Relaxed crystal structures

Ti4TaOs (C2/m), relaxed in r2SCAN:
{"group": "C2/m", "cell": {"a": 9.575, "b": 4.512, "c": 5.499, "beta": 124.34}, "sites": [["Ti", "4i", 0.3099, 0, 0.6618], ["Ti", "4i", 0.3442, 0, 0.1847], ["Ta", "2a", 0, 0, 0], ["Os", "2c", 0, 0, 0.5]]}

Ti4TaOs (P3m1), relaxed in r2SCAN:
{"group": "P3m1", "cell": {"a": 4.455, "c": 5.662}, "sites": [["Os", "1a", 0, 0, 0], ["Ti", "1a", 0, 0, 0.5061], ["Ti", "1b", "1/3", "2/3", 0.1515], ["Ti", "1b", "1/3", "2/3", 0.639], ["Ta", "1c", "2/3", "1/3", 0.3621], ["Ti", "1c", "2/3", "1/3", 0.8537]]}
